Relaxed surfaces of CrMoO4 (I41md)

Miller indices refer to the conventional cell with roughly a = 6.5 Å, c = 6.0 Å. A slab's termination, or an adsorbate's site, needn't be the most stable one. Unless it was free, the lattice is the bulk crystal's, which may come from another functional.

A (100) slab with OH added as an adsorbate (6 Cr, 1 H, 6 Mo and 25 O atoms, net moment 23 μB), relaxed in r2SCAN+U with the first 12 atoms held:
38
Lattice="6.1661 0 0 0 6.4238 0 0 0 23.6228" pbc="T T F"
O 4.585 6.387 5.961
O 1.652 0 6.197
Mo 3.216 6.387 7.054
O 0.068 1.946 7.193
O 3.103 1.988 7.152
O 0.006 4.429 7.2
Cr 0.02 0 7.336
O 3.034 4.491 7.274
Cr 1.527 3.187 7.41
Mo 4.675 3.203 7.462
O 4.521 0.024 8.527
O 1.408 0.009 8.694
O 1.601 3.212 9.293
O 4.61 3.204 9.307
Cr 4.595 0.018 10.547
O 6.065 5.094 10.548
Mo 1.634 0.019 10.566
O 3.092 1.267 10.564
O 6.072 1.338 10.563
Mo 0.154 3.22 10.553
Cr 3.079 3.241 10.55
O 3.094 5.191 10.558
O 1.577 3.21 11.816
O 4.614 3.235 11.807
O 1.371 0.002 12.419
O 4.509 0.017 12.596
Mo 4.661 3.222 13.584
Cr 6.154 0.015 13.796
O 3.144 1.981 13.901
O 6.113 1.989 13.871
O 3.132 4.477 13.886
O 6.11 4.46 13.894
Cr 1.522 3.225 13.959
Mo 3.235 0.009 14.084
O 1.653 0.014 14.893
O 4.586 0.003 15.181
O 1.592 3.215 15.792
H 1.243 4.017 16.195

A (100) slab with OH added as an adsorbate (6 Cr, 1 H, 6 Mo and 25 O atoms, net moment 23 μB), relaxed in r2SCAN+U with the first 12 atoms held:
38
Lattice="6.1661 0 0 0 6.4238 0 0 0 23.6228" pbc="T T F"
O 4.585 6.387 5.961
O 1.652 0 6.197
Mo 3.216 6.387 7.054
O 0.068 1.946 7.193
O 3.103 1.988 7.152
O 0.006 4.429 7.2
Cr 0.02 0 7.336
O 3.034 4.491 7.274
Cr 1.527 3.187 7.41
Mo 4.675 3.203 7.462
O 4.521 0.024 8.527
O 1.408 0.009 8.694
O 1.604 3.212 9.291
O 4.611 3.196 9.306
Cr 4.593 0.013 10.547
Mo 0.157 3.219 10.55
Cr 3.08 3.234 10.548
O 6.063 5.092 10.546
Mo 1.632 0.015 10.566
O 3.092 1.264 10.566
O 6.073 1.339 10.567
O 3.093 5.188 10.559
O 1.579 3.215 11.814
O 4.616 3.224 11.805
O 1.37 6.419 12.419
O 4.51 0.005 12.598
Mo 4.663 3.206 13.578
Cr 6.154 0.002 13.797
O 3.143 1.967 13.903
O 6.113 1.975 13.862
O 6.109 4.443 13.907
O 3.139 4.464 13.877
Cr 1.526 3.214 13.955
Mo 3.236 6.419 14.085
O 1.654 6.415 14.896
O 4.586 6.418 15.183
O 1.615 3.188 15.787
H 1.162 3.927 16.208

A (100) slab with O added as an adsorbate (6 Cr, 6 Mo and 25 O atoms, net moment 22 μB), relaxed in r2SCAN+U with the first 12 atoms held:
37
Lattice="6.1661 0 0 0 6.4238 0 0 0 23.6228" pbc="T T F"
O 4.585 6.387 5.961
O 1.652 0 6.197
Mo 3.216 6.387 7.054
O 0.068 1.946 7.193
O 3.103 1.988 7.152
O 0.006 4.429 7.2
Cr 0.02 0 7.336
O 3.034 4.491 7.274
Cr 1.527 3.187 7.41
Mo 4.675 3.203 7.462
O 4.521 0.024 8.527
O 1.408 0.009 8.694
O 1.586 3.214 9.3
O 4.607 3.205 9.305
Mo 1.634 0.026 10.545
Cr 4.599 0.024 10.541
O 3.089 1.272 10.558
O 6.094 1.328 10.565
Mo 0.139 3.223 10.583
Cr 3.075 3.252 10.566
O 6.074 5.109 10.562
O 3.094 5.2 10.554
O 1.567 3.228 11.834
O 4.612 3.197 11.797
O 1.437 6.421 12.441
O 4.514 0.019 12.568
Mo 4.623 3.201 13.622
Cr 0.012 0 13.748
O 0.074 1.969 13.836
O 2.989 4.473 13.8
O 3.05 1.994 13.898
O 6.137 4.42 13.893
Mo 3.163 6.378 14.013
Cr 1.47 3.185 14.106
O 1.624 0.001 14.908
O 4.546 6.407 15.089
O 1.563 3.266 15.66

A (100) slab with O2H added as an adsorbate (6 Cr, 1 H, 6 Mo and 26 O atoms, net moment 23 μB), relaxed in r2SCAN+U with the first 12 atoms held:
39
Lattice="6.1661 0 0 0 6.4238 0 0 0 23.6228" pbc="T T F"
O 4.585 6.387 5.961
O 1.652 0 6.197
Mo 3.216 6.387 7.054
O 0.068 1.946 7.193
O 3.103 1.988 7.152
O 0.006 4.429 7.2
Cr 0.02 0 7.336
O 3.034 4.491 7.274
Cr 1.527 3.187 7.41
Mo 4.675 3.203 7.462
O 4.521 0.024 8.527
O 1.408 0.009 8.694
O 1.607 3.214 9.301
O 4.598 3.2 9.312
Cr 4.609 0.014 10.539
O 6.076 1.34 10.54
Mo 0.136 3.218 10.549
O 6.069 5.093 10.527
Mo 1.643 0.017 10.552
O 3.101 1.265 10.571
Cr 3.093 3.234 10.581
O 3.1 5.189 10.567
O 1.548 3.207 11.818
O 4.646 3.224 11.867
O 1.359 0.007 12.399
O 4.581 0.01 12.55
O 3.088 4.519 13.606
O 3.114 1.916 13.67
Mo 4.691 3.202 13.68
Cr 1.616 3.215 13.84
Cr 6.165 6.417 13.781
O 6.157 1.977 13.935
O 6.16 4.432 13.938
Mo 3.218 6.411 13.979
O 1.675 6.414 14.86
O 4.547 6.367 15.122
O 2.234 3.257 15.699
O 3.703 3.256 15.725
H 3.871 4.072 16.225

A (100) slab with OH added as an adsorbate (6 Cr, 1 H, 6 Mo and 25 O atoms, net moment 23 μB), relaxed in r2SCAN+U with the first 12 atoms held:
38
Lattice="6.1661 0 0 0 6.4238 0 0 0 23.6228" pbc="T T F"
O 4.585 6.387 5.961
O 1.652 0 6.197
Mo 3.216 6.387 7.054
O 0.068 1.946 7.193
O 3.103 1.988 7.152
O 0.006 4.429 7.2
Cr 0.02 0 7.336
O 3.034 4.491 7.274
Cr 1.527 3.187 7.41
Mo 4.675 3.203 7.462
O 4.521 0.024 8.527
O 1.408 0.009 8.694
O 1.575 3.21 9.308
O 4.614 3.201 9.318
Mo 1.656 0.017 10.542
Cr 4.614 0.01 10.546
O 6.085 5.1 10.547
O 3.109 5.187 10.547
O 3.114 1.263 10.557
O 6.088 1.329 10.568
Mo 0.085 3.218 10.575
Cr 3.114 3.235 10.583
O 1.585 3.192 11.789
O 4.615 3.23 11.902
O 1.427 6.421 12.403
O 4.545 6.411 12.55
Cr 1.571 3.174 13.646
O 3.045 4.465 13.74
Cr 0.025 6.377 13.728
O 0.049 1.929 13.832
O 3.093 1.915 13.811
Mo 4.726 3.156 13.824
O 0.073 4.41 13.782
Mo 3.216 6.366 13.999
O 1.657 6.39 14.872
O 4.584 6.332 15.103
O 4.537 3.403 15.68
H 4.541 4.262 16.119

A (100) slab with O added as an adsorbate (6 Cr, 6 Mo and 25 O atoms, net moment 22 μB), relaxed in r2SCAN+U with the first 12 atoms held:
37
Lattice="6.1661 0 0 0 6.4238 0 0 0 23.6228" pbc="T T F"
O 4.585 6.387 5.961
O 1.652 0 6.197
Mo 3.216 6.387 7.054
O 0.068 1.946 7.193
O 3.103 1.988 7.152
O 0.006 4.429 7.2
Cr 0.02 0 7.336
O 3.034 4.491 7.274
Cr 1.527 3.187 7.41
Mo 4.675 3.203 7.462
O 4.521 0.024 8.527
O 1.408 0.009 8.694
O 4.598 3.206 9.232
O 1.564 3.186 9.288
O 3.12 1.248 10.549
O 6.102 1.308 10.528
O 6.11 5.101 10.5
O 3.116 5.167 10.545
Cr 3.107 3.207 10.583
Mo 1.654 6.421 10.562
Cr 4.625 6.421 10.579
Mo 0.031 3.203 10.68
O 1.582 3.197 11.792
O 4.652 3.22 11.811
O 1.41 6.418 12.392
O 4.577 6.406 12.555
Cr 1.552 3.195 13.652
Cr 0.031 6.414 13.75
O 3.082 1.928 13.78
O 0.069 1.95 13.843
O 0.075 4.444 13.823
O 3.067 4.473 13.787
Mo 3.233 6.399 14.027
Mo 4.705 3.199 14.12
O 1.672 6.418 14.88
O 4.596 6.415 15.111
O 4.573 3.225 15.779

A (100) slab with O added as an adsorbate (6 Cr, 6 Mo and 25 O atoms, net moment 22 μB), relaxed in r2SCAN+U with the first 12 atoms held:
37
Lattice="6.1661 0 0 0 6.4238 0 0 0 23.6228" pbc="T T F"
O 4.585 6.387 5.961
O 1.652 0 6.197
Mo 3.216 6.387 7.054
O 0.068 1.946 7.193
O 3.103 1.988 7.152
O 0.006 4.429 7.2
Cr 0.02 0 7.336
O 3.034 4.491 7.274
Cr 1.527 3.187 7.41
Mo 4.675 3.203 7.462
O 4.521 0.024 8.527
O 1.408 0.009 8.694
O 1.542 3.206 9.316
O 4.6 3.208 9.322
Mo 1.644 0.015 10.526
Cr 4.613 0.01 10.541
O 3.103 1.26 10.559
O 6.108 1.309 10.575
Mo 0.015 3.218 10.612
Cr 3.098 3.236 10.593
O 6.111 5.124 10.553
O 3.102 5.189 10.554
O 1.558 3.212 11.808
O 4.619 3.233 11.87
O 1.467 0.001 12.441
O 4.541 6.418 12.547
Cr 1.582 3.218 13.636
Cr 0.022 6.402 13.714
O 0.017 1.953 13.843
O 3.12 1.987 13.785
O 3.085 4.463 13.808
O 6.142 4.453 13.822
Mo 4.756 3.152 14.003
Mo 3.195 6.389 13.974
O 1.647 0.012 14.867
O 4.562 0.01 15.062
O 4.532 3.235 15.67

A (100) slab with O added as an adsorbate (6 Cr, 6 Mo and 25 O atoms, net moment 22 μB), relaxed in r2SCAN+U with the first 12 atoms held:
37
Lattice="6.1661 0 0 0 6.4238 0 0 0 23.6228" pbc="T T F"
O 4.585 6.387 5.961
O 1.652 0 6.197
Mo 3.216 6.387 7.054
O 0.068 1.946 7.193
O 3.103 1.988 7.152
O 0.006 4.429 7.2
Cr 0.02 0 7.336
O 3.034 4.491 7.274
Cr 1.527 3.187 7.41
Mo 4.675 3.203 7.462
O 4.521 0.024 8.527
O 1.408 0.009 8.694
O 1.446 3.21 9.305
O 4.644 3.195 9.306
Mo 1.659 0.007 10.539
Cr 4.625 0.007 10.547
O 3.115 1.267 10.538
Cr 3.077 3.225 10.513
O 3.118 5.172 10.527
O 6.129 1.316 10.585
O 6.121 5.106 10.557
Mo 0.023 3.214 10.755
O 4.679 3.214 11.732
O 1.554 3.215 11.813
O 1.448 6.411 12.4
O 4.561 6.417 12.549
Cr 1.574 3.205 13.706
Cr 0.057 6.416 13.747
O 3.128 1.956 13.827
O 3.129 4.454 13.831
O 0.071 1.972 13.859
O 0.071 4.439 13.866
Mo 3.268 6.417 14.016
Mo 4.722 3.204 14.272
O 1.7 6.418 14.866
O 4.622 6.418 15.113
O 4.649 3.201 15.931

A (100) slab (6 Cr, 6 Mo and 24 O atoms, net moment 24 μB), relaxed in r2SCAN+U with the first 12 atoms held:
36
Lattice="6.1661 0 0 0 6.4238 0 0 0 23.6228" pbc="T T F"
O 4.585 6.387 5.961
O 1.652 0 6.197
Mo 3.216 6.387 7.054
O 0.068 1.946 7.193
O 3.103 1.988 7.152
O 0.006 4.429 7.2
Cr 0.02 0 7.336
O 3.034 4.491 7.274
Cr 1.527 3.187 7.41
Mo 4.675 3.203 7.462
O 4.521 0.024 8.527
O 1.408 0.009 8.694
O 1.574 3.215 9.3
O 4.609 3.206 9.311
Mo 1.639 0.025 10.558
Cr 4.6 0.022 10.557
O 3.097 1.273 10.559
O 6.088 1.33 10.559
Mo 0.094 3.221 10.559
Cr 3.089 3.249 10.558
O 6.074 5.105 10.556
O 3.099 5.196 10.556
O 1.575 3.216 11.816
O 4.609 3.209 11.805
O 1.407 0.004 12.42
O 4.521 0.019 12.589
Cr 1.528 3.183 13.707
Mo 4.676 3.201 13.654
O 3.035 4.487 13.845
Cr 0.021 6.42 13.78
O 0.069 1.942 13.92
O 0.008 4.425 13.917
O 3.104 1.985 13.963
Mo 3.217 6.383 14.063
O 1.653 6.421 14.92
O 4.586 6.384 15.156

A (100) slab with O2H added as an adsorbate (6 Cr, 1 H, 6 Mo and 26 O atoms, net moment 23 μB), relaxed in r2SCAN+U with the first 12 atoms held:
39
Lattice="6.1661 0 0 0 6.4238 0 0 0 23.6228" pbc="T T F"
O 4.585 6.387 5.961
O 1.652 0 6.197
Mo 3.216 6.387 7.054
O 0.068 1.946 7.193
O 3.103 1.988 7.152
O 0.006 4.429 7.2
Cr 0.02 0 7.336
O 3.034 4.491 7.274
Cr 1.527 3.187 7.41
Mo 4.675 3.203 7.462
O 4.521 0.024 8.527
O 1.408 0.009 8.694
O 1.592 3.207 9.309
O 4.605 3.204 9.318
Mo 1.659 0.017 10.545
Cr 4.621 0.011 10.539
O 6.083 1.334 10.547
O 6.08 5.09 10.53
O 3.113 1.263 10.567
Mo 0.109 3.214 10.563
Cr 3.104 3.238 10.591
O 3.112 5.187 10.558
O 1.559 3.208 11.816
O 4.629 3.23 11.894
O 1.393 0.006 12.39
O 4.607 6.417 12.537
O 3.109 1.904 13.634
O 3.084 4.519 13.63
Cr 1.633 3.204 13.723
Mo 4.737 3.207 13.757
Cr 0.037 6.421 13.757
O 0.059 1.977 13.913
O 0.061 4.437 13.892
Mo 3.246 6.415 13.962
O 1.698 6.415 14.865
O 4.585 6.414 15.089
O 4.055 3.252 15.617
O 2.63 3.166 15.795
H 2.476 3.906 16.403

A (100) slab with O2H added as an adsorbate (6 Cr, 1 H, 6 Mo and 26 O atoms, net moment 23 μB), relaxed in r2SCAN+U with the first 12 atoms held:
39
Lattice="6.1661 0 0 0 6.4238 0 0 0 23.6228" pbc="T T F"
O 4.585 6.387 5.961
O 1.652 0 6.197
Mo 3.216 6.387 7.054
O 0.068 1.946 7.193
O 3.103 1.988 7.152
O 0.006 4.429 7.2
Cr 0.02 0 7.336
O 3.034 4.491 7.274
Cr 1.527 3.187 7.41
Mo 4.675 3.203 7.462
O 4.521 0.024 8.527
O 1.408 0.009 8.694
O 1.576 3.221 9.31
O 4.615 3.224 9.323
Mo 1.662 0.026 10.54
Cr 4.618 0.023 10.545
O 3.116 1.271 10.534
O 6.085 1.341 10.55
Mo 0.089 3.225 10.576
Cr 3.114 3.239 10.59
O 6.088 5.108 10.562
O 3.114 5.194 10.568
O 1.59 3.198 11.786
O 4.609 3.213 11.932
O 1.429 0.078 12.394
O 4.553 0.058 12.545
Cr 1.579 3.271 13.637
Cr 0.024 0.053 13.71
O 3.052 1.956 13.745
O 0.081 4.518 13.665
O 3.069 4.542 13.733
Mo 4.744 3.273 13.837
O 0.063 2.033 13.903
Mo 3.208 0.056 13.989
O 1.651 0.015 14.863
O 4.583 6.393 15.1
O 4.069 2.974 15.643
O 5.179 3.804 16.029
H 4.799 4.71 16.088

A (100) slab with O2H added as an adsorbate (6 Cr, 1 H, 6 Mo and 26 O atoms, net moment 23 μB), relaxed in r2SCAN+U with the first 12 atoms held:
39
Lattice="6.1661 0 0 0 6.4238 0 0 0 23.6228" pbc="T T F"
O 4.585 6.387 5.961
O 1.652 0 6.197
Mo 3.216 6.387 7.054
O 0.068 1.946 7.193
O 3.103 1.988 7.152
O 0.006 4.429 7.2
Cr 0.02 0 7.336
O 3.034 4.491 7.274
Cr 1.527 3.187 7.41
Mo 4.675 3.203 7.462
O 4.521 0.024 8.527
O 1.408 0.009 8.694
O 1.561 3.211 9.316
O 4.623 3.21 9.318
Mo 1.654 0.021 10.534
Cr 4.605 0.015 10.538
O 3.104 1.265 10.535
O 3.105 5.191 10.541
O 6.089 1.324 10.581
Mo 0.083 3.219 10.604
Cr 3.103 3.239 10.583
O 6.088 5.108 10.569
O 1.599 3.203 11.839
O 4.585 3.22 11.851
O 1.479 0.022 12.42
O 4.482 0.021 12.548
O 6.117 4.519 13.595
Cr 0.017 0.005 13.676
O 6.137 1.931 13.711
Cr 1.505 3.239 13.745
Mo 4.751 3.211 13.794
O 3.082 4.459 13.93
Mo 3.193 0.006 14.018
O 3.103 1.998 13.954
O 1.605 6.412 14.87
O 4.586 6.415 15.075
O 5.246 3.355 15.713
O 0.547 3.341 15.817
H 0.689 4.193 16.26

A (100) slab with O2H added as an adsorbate (6 Cr, 1 H, 6 Mo and 26 O atoms, net moment 23 μB), relaxed in r2SCAN+U with the first 12 atoms held:
39
Lattice="6.1661 0 0 0 6.4238 0 0 0 23.6228" pbc="T T F"
O 4.585 6.387 5.961
O 1.652 0 6.197
Mo 3.216 6.387 7.054
O 0.068 1.946 7.193
O 3.103 1.988 7.152
O 0.006 4.429 7.2
Cr 0.02 0 7.336
O 3.034 4.491 7.274
Cr 1.527 3.187 7.41
Mo 4.675 3.203 7.462
O 4.521 0.024 8.527
O 1.408 0.009 8.694
O 1.575 3.21 9.311
O 4.628 3.207 9.317
Mo 1.654 0.019 10.541
Cr 4.604 0.014 10.539
O 3.107 1.264 10.539
O 3.106 5.188 10.537
O 6.087 1.327 10.582
Mo 0.104 3.218 10.592
Cr 3.106 3.238 10.569
O 6.084 5.102 10.564
O 1.609 3.206 11.816
O 4.598 3.225 11.868
O 1.461 0.014 12.414
O 4.475 0.009 12.556
O 0.001 4.484 13.612
Cr 0.003 0.009 13.687
O 0.001 1.962 13.686
Cr 1.47 3.224 13.725
Mo 4.66 3.216 13.762
O 3.06 1.975 13.914
O 3.053 4.456 13.915
Mo 3.192 0.002 14.029
O 1.609 6.415 14.88
O 4.578 6.419 15.093
O 5.188 3.324 15.672
O 0.448 3.331 15.866
H 0.57 4.215 16.252

A (100) slab with O2H added as an adsorbate (6 Cr, 1 H, 6 Mo and 26 O atoms, net moment 23 μB), relaxed in r2SCAN+U with the first 12 atoms held:
39
Lattice="6.1661 0 0 0 6.4238 0 0 0 23.6228" pbc="T T F"
O 4.585 6.387 5.961
O 1.652 0 6.197
Mo 3.216 6.387 7.054
O 0.068 1.946 7.193
O 3.103 1.988 7.152
O 0.006 4.429 7.2
Cr 0.02 0 7.336
O 3.034 4.491 7.274
Cr 1.527 3.187 7.41
Mo 4.675 3.203 7.462
O 4.521 0.024 8.527
O 1.408 0.009 8.694
O 1.593 3.208 9.307
O 4.603 3.194 9.317
Mo 1.656 0.01 10.545
Cr 4.62 0.009 10.538
O 6.075 5.091 10.521
O 3.11 1.26 10.569
O 6.085 1.336 10.552
Mo 0.109 3.215 10.56
Cr 3.104 3.229 10.591
O 3.112 5.183 10.557
O 1.556 3.224 11.813
O 4.63 3.225 11.895
O 1.39 6.408 12.391
O 4.61 6.411 12.535
O 3.096 1.895 13.599
O 3.092 4.515 13.649
Cr 1.634 3.206 13.723
Mo 4.737 3.21 13.758
Cr 0.036 6.42 13.759
O 0.057 1.979 13.897
O 0.059 4.44 13.916
Mo 3.246 6.418 13.958
O 1.701 0.031 14.872
O 4.58 0.014 15.089
O 4.029 3.151 15.608
O 2.599 3.156 15.78
H 2.465 2.291 16.203

A (100) slab (6 Cr, 6 Mo and 24 O atoms, net moment 24 μB), relaxed in r2SCAN+U with the first 12 atoms held:
36
Lattice="6.1661 0 0 0 6.4238 0 0 0 23.6228" pbc="T T F"
O 4.585 6.387 5.961
O 1.652 0 6.197
Mo 3.216 6.387 7.054
O 0.068 1.946 7.193
O 3.103 1.988 7.152
O 0.006 4.429 7.2
Cr 0.02 0 7.336
O 3.034 4.491 7.274
Cr 1.527 3.187 7.41
Mo 4.675 3.203 7.462
O 4.521 0.024 8.527
O 1.408 0.009 8.694
O 1.576 3.206 9.3
O 4.611 3.19 9.311
O 6.08 5.101 10.538
Mo 1.639 0.001 10.558
Cr 4.6 0.002 10.558
O 3.098 1.252 10.564
O 6.081 1.327 10.581
Mo 0.096 3.214 10.559
Cr 3.09 3.213 10.558
O 3.099 5.175 10.55
O 1.577 3.222 11.817
O 4.61 3.24 11.806
O 1.409 6.412 12.421
O 4.521 6.404 12.59
Cr 1.529 3.242 13.708
Mo 4.677 3.226 13.655
Cr 0.024 0.003 13.782
O 3.037 1.938 13.839
O 0.008 1.999 13.912
O 0.071 4.482 13.93
O 3.106 4.44 13.971
Mo 3.22 0.041 14.064
O 1.654 0.006 14.918
O 4.588 0.044 15.157
